Relaxed structures from a DFT study of a Si vacancy near the interface of pseudomorphic Si0.5Ge0.5 on Si(001)

They can include metastable forms and reference structures, such as a clean host or a free molecule. Learned potentials proposed many of the starting structures, and made any amorphous part.

A periodic cell (Ge60Si179, charge +2), relaxed in r2SCAN:
239
Lattice="12.174 0 0 0 12.174 0 0 0 33.1968" pbc="T T T"
Ge 7.909 0.588 0.695
Si 11.59 1.811 0.679
Si 3.044 3.014 0.734
Si 6.674 4.258 0.676
Ge 10.344 5.464 0.671
Ge 1.833 6.664 0.719
Si 5.464 7.957 0.693
Ge 9.116 9.156 0.705
Ge 0.627 10.305 0.703
Si 4.267 11.565 0.729
Ge 0.024 0.015 2.115
Si 3.651 1.2 2.116
Ge 7.249 2.445 2.112
Ge 10.995 3.622 2.102
Si 2.413 4.811 2.113
Ge 6.073 6.101 2.056
Ge 9.782 7.31 2.131
Si 1.225 8.491 2.125
Si 4.89 9.755 2.099
Si 8.478 10.954 2.129
Si 1.861 0.606 3.517
Si 5.444 1.784 3.519
Ge 9.127 3.035 3.521
Si 0.626 4.251 3.521
Ge 4.229 5.468 3.5
Ge 7.897 6.722 3.527
Si 11.633 7.872 3.518
Ge 3.054 9.141 3.509
Si 6.679 10.355 3.512
Ge 10.317 11.551 3.507
Ge 1.223 2.423 4.943
Ge 4.861 3.613 4.943
Si 0.021 6.059 4.889
Si 3.644 7.297 4.9
Si 7.281 8.554 4.897
Ge 10.988 9.694 4.904
Si 2.461 10.993 4.907
Si 6.077 12.164 4.902
Ge 9.723 1.206 4.99
Ge 8.496 4.866 4.963
Si 7.848 0.61 6.325
Ge 10.394 5.468 6.346
Ge 1.842 6.653 6.312
Ge 5.468 7.897 6.29
Ge 9.119 9.082 6.318
Ge 0.639 10.407 6.334
Si 4.261 11.589 6.277
Si 11.577 1.808 6.371
Si 3.036 3.051 6.365
Si 6.684 4.213 6.351
Ge 3.654 1.208 7.742
Si 7.261 2.408 7.715
Si 10.993 3.619 7.725
Ge 6.079 6.045 7.749
Ge 1.197 8.511 7.739
Ge 4.843 9.77 7.699
Ge 8.546 10.979 7.718
Si 0.005 0.03 7.781
Si 2.462 4.847 7.75
Si 9.718 7.271 7.754
Si 5.479 1.859 9.14
Ge 9.129 3.008 9.072
Si 7.919 6.686 9.117
Ge 6.694 10.36 9.14
Si 10.379 11.538 9.133
Si 1.817 0.613 9.16
Ge 0.63 4.231 9.161
Si 4.245 5.443 9.153
Ge 11.524 7.886 9.185
Ge 3.027 9.148 9.182
Ge 9.733 1.173 10.54
Si 4.828 3.635 10.53
Ge 8.514 4.862 10.509
Si 10.916 9.744 10.547
Si 2.39 10.995 10.542
Ge 6.107 0.055 10.564
Si 1.269 2.406 10.575
Si 0.031 6.058 10.574
Ge 3.659 7.266 10.586
Ge 7.311 8.49 10.554
Ge 6.66 4.226 11.937
Si 9.128 9.163 11.941
Ge 0.571 10.363 11.949
Ge 4.218 11.6 11.949
Si 7.933 0.61 11.998
Ge 11.596 1.793 11.965
Si 3.057 3.04 11.967
Ge 10.357 5.466 11.955
Si 1.823 6.63 11.969
Si 5.501 7.887 11.97
Ge 1.222 8.483 13.335
Ge 4.886 9.737 13.344
Si 8.565 10.962 13.333
Si 3.651 1.24 13.36
Si 7.321 2.424 13.352
Ge 10.946 3.614 13.426
Si 2.427 4.836 13.363
Ge 6.054 6.072 13.403
Ge 9.696 7.33 13.356
Si 12.139 12.161 13.404
Ge 1.826 0.608 14.746
Ge 5.512 1.813 14.79
Si 9.054 3.027 14.798
Si 0.619 4.259 14.761
Si 4.21 5.443 14.783
Si 7.907 6.659 14.772
Ge 11.549 7.938 14.792
Ge 3.077 9.074 14.792
Ge 6.765 10.397 14.783
Si 10.311 11.559 14.783
Si 6.281 0.056 16.232
Ge 9.502 1.145 16.238
Ge 1.154 2.436 16.182
Si 4.835 3.649 16.162
Si 8.503 4.858 16.152
Ge 0.007 6.063 16.185
Si 3.661 7.24 16.187
Ge 7.33 8.491 16.175
Si 10.98 9.791 16.171
Ge 2.518 10.967 16.189
Si 6.685 4.218 17.509
Si 10.309 5.466 17.541
Si 5.475 7.87 17.547
Si 9.166 9.18 17.54
Si 11.441 1.799 17.57
Si 3.039 3.03 17.562
Si 1.849 6.689 17.572
Si 0.628 10.367 17.559
Si 4.415 11.594 17.566
Si 12.173 0.009 18.912
Si 3.672 1.208 18.909
Si 7.316 2.413 18.895
Si 10.937 3.656 18.918
Si 2.442 4.856 18.921
Si 6.094 6.05 18.915
Si 9.745 7.316 18.906
Si 1.224 8.526 18.904
Si 4.885 9.715 18.903
Si 8.524 10.975 18.915
Si 1.835 0.608 20.264
Si 5.501 1.802 20.256
Si 9.127 3.017 20.26
Si 0.607 4.253 20.267
Si 4.27 5.461 20.275
Si 7.92 6.691 20.253
Si 11.573 7.911 20.263
Si 3.048 9.134 20.265
Si 6.697 10.359 20.253
Si 10.342 11.594 20.262
Si 1.221 2.43 21.627
Si 4.89 3.647 21.632
Si 8.513 4.865 21.624
Si 0.004 6.081 21.627
Si 3.658 7.303 21.622
Si 7.323 8.517 21.623
Si 10.945 9.731 21.619
Si 2.437 10.956 21.627
Si 6.09 12.165 21.64
Si 9.74 1.218 21.65
Si 7.914 0.6 23
Si 11.575 1.824 22.997
Si 3.052 3.033 22.982
Si 6.705 4.253 22.996
Si 10.354 5.465 22.981
Si 1.832 6.693 22.984
Si 5.482 7.917 22.979
Si 9.134 9.128 22.991
Si 0.604 10.352 22.98
Si 4.258 11.561 22.994
Si 2.443 4.867 24.344
Si 6.093 6.089 24.348
Si 9.739 7.292 24.347
Si 1.213 8.518 24.341
Si 4.87 9.735 24.35
Si 3.653 1.215 24.353
Si 7.311 2.428 24.36
Si 10.963 3.649 24.355
Si 8.523 10.949 24.36
Si 0 12.169 24.355
Si 1.828 0.606 25.713
Si 5.481 1.822 25.713
Si 9.138 3.036 25.717
Si 0.618 4.261 25.71
Si 4.265 5.476 25.707
Si 7.918 6.688 25.713
Si 11.567 7.906 25.709
Si 3.04 9.128 25.705
Si 6.695 10.339 25.714
Si 10.349 11.559 25.717
Si 9.743 1.211 27.081
Si 1.22 2.435 27.073
Si 4.875 3.649 27.072
Si 8.525 4.86 27.077
Si 0.003 6.084 27.076
Si 3.647 7.3 27.067
Si 7.304 8.514 27.075
Si 10.955 9.731 27.076
Si 2.436 10.953 27.069
Si 6.087 12.168 27.072
Si 7.911 0.602 28.435
Si 11.573 1.823 28.437
Si 3.048 3.043 28.433
Si 6.699 4.25 28.438
Si 10.351 5.471 28.437
Si 1.828 6.695 28.437
Si 5.475 7.9 28.428
Si 9.128 9.124 28.438
Si 0.613 10.344 28.429
Si 4.261 11.559 28.431
Si 3.652 1.213 29.793
Si 7.3 2.422 29.803
Si 10.961 3.645 29.8
Si 2.44 4.868 29.797
Si 6.08 6.076 29.794
Si 9.732 7.295 29.797
Si 1.219 8.526 29.796
Si 4.869 9.728 29.784
Si 8.52 10.954 29.799
Si 0.012 12.17 29.795
Si 11.562 7.912 31.146
Si 10.357 11.566 31.147
Si 1.839 0.599 31.167
Si 5.467 1.82 31.165
Si 9.133 3.03 31.156
Si 0.621 4.248 31.156
Si 4.261 5.472 31.169
Si 7.9 6.688 31.157
Si 3.05 9.127 31.156
Si 6.686 10.341 31.151
Si 9.766 1.214 32.519
Si 1.236 2.427 32.531
Si 4.846 3.639 32.538
Si 8.485 4.847 32.504
Si 0.006 6.084 32.488
Si 3.668 7.311 32.521
Si 7.278 8.516 32.513
Si 10.955 9.74 32.499
Si 2.473 10.952 32.528
Si 6.056 12.157 32.514

A periodic cell (Ge60Si179, charge +2), relaxed in r2SCAN:
239
Lattice="12.174 0 0 0 12.174 0 0 0 33.1968" pbc="T T T"
Ge 7.901 0.595 0.705
Si 11.582 1.817 0.687
Si 3.037 3.023 0.743
Si 6.667 4.266 0.686
Ge 10.337 5.471 0.681
Ge 1.826 6.671 0.729
Si 5.457 7.964 0.701
Ge 9.109 9.162 0.716
Ge 0.619 10.311 0.714
Si 4.26 11.571 0.739
Ge 0.017 0.022 2.123
Si 3.645 1.208 2.124
Ge 7.242 2.453 2.121
Ge 10.988 3.628 2.111
Si 2.406 4.817 2.124
Ge 6.066 6.109 2.066
Ge 9.777 7.317 2.142
Si 1.22 8.498 2.136
Si 4.884 9.762 2.109
Si 8.472 10.962 2.139
Si 1.855 0.613 3.525
Si 5.437 1.792 3.529
Ge 9.12 3.042 3.531
Si 0.619 4.257 3.531
Ge 4.223 5.475 3.511
Ge 7.891 6.729 3.537
Si 11.627 7.88 3.528
Ge 3.049 9.148 3.52
Si 6.673 10.363 3.522
Ge 10.31 11.558 3.518
Si 0.015 6.065 4.898
Si 3.639 7.305 4.911
Si 7.277 8.563 4.906
Ge 10.983 9.702 4.914
Si 2.456 11.002 4.915
Si 6.071 12.172 4.911
Ge 9.716 1.213 5.001
Ge 1.215 2.427 4.952
Ge 4.855 3.62 4.953
Ge 8.489 4.873 4.972
Si 7.842 0.616 6.336
Ge 1.837 6.66 6.32
Ge 5.466 7.903 6.299
Ge 9.114 9.089 6.33
Ge 0.634 10.417 6.34
Si 4.257 11.596 6.287
Si 11.568 1.815 6.382
Si 3.029 3.055 6.372
Si 6.679 4.22 6.361
Ge 10.387 5.477 6.355
Si 7.255 2.415 7.725
Si 10.986 3.628 7.734
Ge 1.195 8.523 7.742
Ge 4.84 9.775 7.707
Ge 8.54 10.986 7.73
Si 12.171 0.035 7.791
Ge 3.648 1.215 7.751
Si 2.457 4.851 7.755
Ge 6.078 6.053 7.76
Si 9.713 7.28 7.764
Ge 9.124 3.016 9.082
Si 7.917 6.693 9.132
Si 10.372 11.545 9.148
Si 1.81 0.619 9.164
Si 5.476 1.864 9.15
Ge 0.624 4.241 9.165
Si 4.241 5.444 9.156
Ge 11.521 7.902 9.188
Ge 3.025 9.152 9.185
Ge 6.691 10.366 9.153
Si 4.829 3.641 10.54
Ge 8.514 4.868 10.523
Si 2.391 10.999 10.542
Ge 6.1 0.059 10.576
Ge 9.729 1.182 10.553
Si 1.259 2.417 10.575
Si 0.033 6.081 10.573
Ge 3.655 7.264 10.584
Ge 7.304 8.497 10.569
Si 10.904 9.748 10.564
Ge 0.576 10.367 11.945
Si 7.929 0.615 12.007
Ge 11.597 1.803 11.973
Si 3.045 3.049 11.961
Ge 6.664 4.22 11.954
Ge 10.369 5.488 11.955
Si 1.819 6.643 11.978
Si 5.484 7.882 11.972
Si 9.115 9.176 11.968
Ge 4.208 11.603 11.951
Ge 4.877 9.727 13.338
Si 3.643 1.258 13.351
Si 7.325 2.42 13.373
Ge 10.964 3.646 13.418
Si 2.429 4.848 13.367
Ge 6.053 6.074 13.411
Ge 9.683 7.329 13.375
Ge 1.213 8.494 13.351
Si 8.552 10.979 13.359
Si 12.142 12.157 13.397
Ge 1.827 0.618 14.746
Ge 5.476 1.831 14.773
Si 9.089 3.06 14.781
Si 0.64 4.272 14.778
Si 4.207 5.456 14.791
Si 7.891 6.654 14.802
Ge 11.535 7.947 14.805
Ge 3.067 9.086 14.805
Ge 6.728 10.371 14.764
Si 10.341 11.556 14.773
Si 6.08 0.001 16.183
Ge 9.714 1.232 16.174
Ge 1.223 2.45 16.209
Si 4.852 3.669 16.168
Si 8.508 4.846 16.18
Ge 0.001 6.069 16.195
Si 3.646 7.249 16.198
Ge 7.311 8.494 16.192
Si 10.941 9.785 16.192
Ge 2.437 10.969 16.214
Si 7.852 0.6 17.593
Si 11.549 1.83 17.591
Si 3.106 3.044 17.608
Si 6.652 4.256 17.559
Si 10.306 5.458 17.564
Si 1.837 6.693 17.583
Si 5.45 7.891 17.56
Si 9.151 9.141 17.569
Si 0.586 10.354 17.578
Si 4.312 11.586 17.6
Si 0.015 0.01 18.929
Si 7.251 2.436 18.931
Si 10.911 3.646 18.927
Si 2.421 4.859 18.936
Si 6.078 6.085 18.924
Si 9.739 7.305 18.918
Si 1.208 8.52 18.925
Si 4.863 9.724 18.92
Si 8.529 10.961 18.925
Si 3.73 1.229 18.971
Si 1.873 0.615 20.292
Si 9.065 3.04 20.303
Si 0.582 4.248 20.287
Si 4.269 5.425 20.279
Si 7.902 6.719 20.273
Si 11.562 7.904 20.286
Si 3.041 9.114 20.28
Si 6.68 10.384 20.265
Si 10.354 11.579 20.292
Si 6.059 0.034 21.625
Si 9.73 1.223 21.647
Si 1.207 2.426 21.642
Si 4.892 3.596 21.625
Si 8.513 4.894 21.646
Si 12.169 6.08 21.646
Si 3.652 7.278 21.645
Si 7.294 8.545 21.65
Si 10.95 9.738 21.637
Si 2.425 10.94 21.644
Si 7.885 0.641 22.982
Si 11.557 1.827 23.008
Si 3.054 3.013 22.977
Si 6.698 4.236 22.984
Si 10.344 5.481 23.006
Si 1.824 6.685 22.999
Si 5.471 7.913 22.991
Si 9.124 9.139 22.999
Si 0.596 10.345 23.003
Si 4.24 11.593 22.981
Si 4.874 9.746 24.348
Si 8.496 10.959 24.35
Si 12.163 -0.001 24.363
Si 3.64 1.217 24.375
Si 7.301 2.439 24.379
Si 10.95 3.653 24.365
Si 2.446 4.865 24.351
Si 6.069 6.08 24.352
Si 9.732 7.307 24.362
Si 1.21 8.519 24.358
Si 1.81 0.61 25.728
Si 5.47 1.826 25.727
Si 9.133 3.043 25.733
Si 0.612 4.256 25.713
Si 4.258 5.471 25.721
Si 7.908 6.684 25.712
Si 11.559 7.915 25.722
Si 3.036 9.141 25.707
Si 6.684 10.352 25.719
Si 10.329 11.575 25.715
Si 6.077 0 27.086
Si 9.733 1.216 27.093
Si 1.21 2.44 27.087
Si 4.866 3.65 27.09
Si 8.516 4.867 27.089
Si 0 6.089 27.079
Si 3.647 7.31 27.07
Si 7.291 8.513 27.073
Si 10.94 9.742 27.078
Si 2.426 10.959 27.08
Si 7.901 0.606 28.447
Si 11.563 1.827 28.449
Si 3.039 3.047 28.447
Si 10.347 5.476 28.443
Si 1.822 6.704 28.439
Si 5.468 7.907 28.435
Si 9.117 9.127 28.439
Si 0.598 10.355 28.436
Si 4.25 11.565 28.443
Si 6.692 4.256 28.451
Si 0.005 0.003 29.807
Si 3.643 1.218 29.806
Si 7.293 2.427 29.815
Si 10.953 3.651 29.81
Si 2.435 4.878 29.804
Si 6.074 6.082 29.804
Si 9.726 7.302 29.803
Si 1.208 8.533 29.8
Si 4.86 9.734 29.793
Si 8.509 10.956 29.806
Si 1.83 0.605 31.179
Si 5.459 1.827 31.176
Si 9.125 3.037 31.167
Si 0.615 4.257 31.163
Si 4.255 5.481 31.178
Si 7.894 6.695 31.165
Si 11.555 7.918 31.154
Si 3.04 9.133 31.163
Si 6.677 10.346 31.16
Si 10.348 11.569 31.155
Si 9.758 1.218 32.527
Si 1.23 2.436 32.54
Si 4.84 3.648 32.547
Si 8.479 4.855 32.514
Si 12.172 6.091 32.497
Si 3.66 7.319 32.53
Si 7.272 8.522 32.522
Si 10.948 9.746 32.508
Si 2.465 10.957 32.538
Si 6.05 12.163 32.524

A periodic cell (Ge60Si179, charge +2), relaxed in r2SCAN:
239
Lattice="12.174 0 0 0 12.174 0 0 0 33.1968" pbc="T T T"
Ge 7.908 0.597 0.699
Si 11.589 1.82 0.684
Si 3.043 3.023 0.739
Si 6.674 4.266 0.681
Ge 10.345 5.473 0.676
Ge 1.833 6.672 0.725
Si 5.465 7.965 0.697
Ge 9.115 9.164 0.71
Ge 0.626 10.313 0.71
Si 4.266 11.573 0.735
Ge 0.023 0.024 2.12
Si 3.65 1.21 2.12
Ge 7.248 2.454 2.116
Ge 10.994 3.631 2.108
Si 2.412 4.818 2.12
Ge 6.072 6.11 2.061
Ge 9.782 7.319 2.136
Si 1.225 8.499 2.131
Si 4.89 9.764 2.104
Si 8.477 10.963 2.133
Si 1.861 0.616 3.521
Si 5.443 1.793 3.524
Ge 9.125 3.043 3.526
Si 0.624 4.258 3.527
Ge 4.228 5.476 3.506
Ge 7.897 6.73 3.532
Si 11.632 7.881 3.523
Ge 3.055 9.15 3.514
Si 6.68 10.364 3.517
Ge 10.316 11.559 3.511
Si 6.077 -0.001 4.906
Ge 4.859 3.621 4.948
Si 0.019 6.067 4.894
Si 3.643 7.307 4.906
Si 7.282 8.564 4.901
Ge 10.987 9.704 4.909
Si 2.463 11.004 4.91
Ge 9.721 1.214 4.995
Ge 1.22 2.429 4.95
Ge 8.492 4.875 4.969
Si 7.847 0.618 6.33
Ge 10.39 5.479 6.35
Ge 1.841 6.661 6.315
Ge 5.469 7.906 6.293
Ge 9.12 9.09 6.324
Ge 0.64 10.42 6.335
Si 4.262 11.598 6.281
Si 11.572 1.814 6.378
Si 3.034 3.059 6.369
Si 6.682 4.221 6.357
Ge 3.652 1.216 7.746
Si 7.259 2.416 7.722
Si 10.988 3.629 7.728
Ge 1.198 8.525 7.737
Ge 4.845 9.778 7.704
Ge 8.545 10.987 7.724
Si 0.002 0.035 7.789
Si 2.461 4.856 7.753
Ge 6.079 6.056 7.755
Si 9.717 7.282 7.761
Si 5.478 1.865 9.145
Ge 9.127 3.017 9.077
Si 7.919 6.695 9.124
Ge 6.695 10.37 9.147
Si 10.374 11.546 9.143
Si 1.816 0.62 9.16
Ge 0.625 4.242 9.158
Si 4.245 5.45 9.155
Ge 11.527 7.905 9.185
Ge 3.026 9.155 9.181
Ge 9.732 1.184 10.549
Si 4.83 3.643 10.536
Ge 8.515 4.873 10.516
Si 2.39 10.999 10.542
Ge 6.101 0.061 10.573
Si 1.26 2.418 10.568
Si 0.038 6.079 10.565
Ge 3.657 7.272 10.588
Ge 7.309 8.501 10.567
Si 10.908 9.751 10.564
Ge 6.667 4.221 11.945
Ge 10.37 5.493 11.943
Ge 0.573 10.37 11.947
Ge 4.209 11.603 11.948
Si 7.928 0.622 11.999
Ge 11.6 1.804 11.962
Si 3.046 3.051 11.954
Si 1.824 6.64 11.974
Si 5.493 7.895 11.973
Si 9.115 9.178 11.966
Si 3.633 1.256 13.344
Ge 1.211 8.487 13.342
Si 7.328 2.425 13.371
Ge 10.963 3.655 13.399
Si 2.436 4.842 13.37
Ge 6.056 6.074 13.406
Ge 9.689 7.332 13.376
Ge 4.88 9.739 13.352
Si 8.553 10.989 13.361
Si 12.141 12.166 13.4
Ge 1.822 0.617 14.742
Ge 5.471 1.827 14.755
Si 9.101 3.066 14.762
Si 0.632 4.274 14.76
Si 4.224 5.455 14.792
Si 7.888 6.663 14.793
Ge 11.536 7.951 14.805
Ge 3.059 9.076 14.793
Ge 6.742 10.392 14.779
Si 10.333 11.566 14.772
Si 6.073 0.035 16.215
Ge 9.687 1.25 16.195
Ge 1.212 2.465 16.188
Si 4.87 3.645 16.182
Si 8.517 4.842 16.178
Ge 0.006 6.071 16.191
Si 3.651 7.239 16.197
Ge 7.313 8.499 16.197
Si 10.938 9.799 16.191
Ge 2.436 10.949 16.195
Si 6.694 4.236 17.522
Si 7.832 0.695 17.613
Si 11.546 1.84 17.576
Si 3.074 3.048 17.567
Si 10.311 5.476 17.556
Si 1.84 6.691 17.581
Si 5.461 7.863 17.552
Si 9.142 9.178 17.562
Si 0.581 10.359 17.57
Si 4.288 11.548 17.567
Si 0.021 0.024 18.923
Si 3.743 1.23 18.908
Si 10.863 3.639 18.922
Si 2.418 4.852 18.929
Si 6.094 6.024 18.93
Si 9.734 7.326 18.914
Si 1.212 8.526 18.916
Si 4.881 9.708 18.921
Si 8.505 11.023 18.931
Si 5.603 1.839 20.243
Si 1.875 0.623 20.276
Si 9.034 3.015 20.282
Si 0.565 4.248 20.278
Si 4.249 5.466 20.287
Si 7.913 6.696 20.272
Si 11.565 7.909 20.277
Si 3.044 9.13 20.274
Si 6.706 10.332 20.281
Si 10.363 11.579 20.282
Si 6.131 0.004 21.62
Si 9.714 1.217 21.631
Si 1.222 2.435 21.626
Si 4.923 3.645 21.612
Si 8.494 4.861 21.627
Si 12.167 6.081 21.635
Si 3.653 7.305 21.637
Si 7.311 8.513 21.645
Si 10.96 9.739 21.633
Si 2.45 10.963 21.631
Si 7.923 0.598 23.021
Si 11.567 1.835 22.991
Si 3.063 3.032 22.974
Si 6.699 4.269 23.02
Si 10.35 5.463 22.991
Si 1.828 6.692 22.993
Si 5.48 7.913 22.997
Si 9.138 9.127 22.999
Si 0.614 10.352 22.99
Si 4.27 11.584 22.983
Si 12.17 -0.001 24.35
Si 2.452 4.867 24.342
Si 4.883 9.749 24.347
Si 3.662 1.223 24.352
Si 7.31 2.433 24.366
Si 10.957 3.649 24.358
Si 6.085 6.096 24.371
Si 9.736 7.295 24.354
Si 1.219 8.523 24.351
Si 8.529 10.944 24.372
Si 1.825 0.617 25.709
Si 5.482 1.828 25.723
Si 9.136 3.039 25.727
Si 0.622 4.26 25.709
Si 4.262 5.478 25.722
Si 7.918 6.694 25.725
Si 11.569 7.909 25.713
Si 3.048 9.139 25.704
Si 6.698 10.345 25.724
Si 10.353 11.563 25.725
Si 6.087 -0.001 27.08
Si 9.744 1.215 27.088
Si 1.222 2.439 27.076
Si 4.873 3.652 27.083
Si 8.526 4.866 27.086
Si 0.006 6.088 27.075
Si 3.651 7.31 27.071
Si 7.306 8.519 27.083
Si 10.958 9.735 27.081
Si 2.436 10.961 27.067
Si 7.911 0.608 28.443
Si 11.573 1.828 28.442
Si 3.048 3.047 28.441
Si 6.7 4.256 28.446
Si 10.355 5.476 28.441
Si 1.83 6.704 28.439
Si 5.477 7.907 28.435
Si 9.129 9.132 28.445
Si 0.614 10.351 28.432
Si 4.259 11.567 28.436
Si 0.013 0.003 29.8
Si 3.65 1.218 29.8
Si 7.301 2.428 29.81
Si 10.964 3.652 29.805
Si 2.441 4.877 29.8
Si 6.081 6.082 29.801
Si 9.735 7.302 29.801
Si 1.219 8.532 29.8
Si 4.867 9.735 29.788
Si 8.52 10.961 29.806
Si 1.837 0.605 31.173
Si 5.467 1.827 31.171
Si 9.134 3.038 31.161
Si 0.623 4.257 31.161
Si 4.262 5.48 31.174
Si 7.902 6.696 31.162
Si 11.563 7.919 31.151
Si 3.05 9.133 31.161
Si 6.684 10.349 31.155
Si 10.357 11.573 31.153
Si 9.767 1.222 32.524
Si 1.236 2.436 32.537
Si 4.846 3.648 32.543
Si 8.486 4.855 32.51
Si 0.007 6.093 32.493
Si 3.668 7.318 32.527
Si 7.278 8.523 32.517
Si 10.955 9.748 32.504
Si 2.471 10.958 32.534
Si 6.055 12.165 32.52
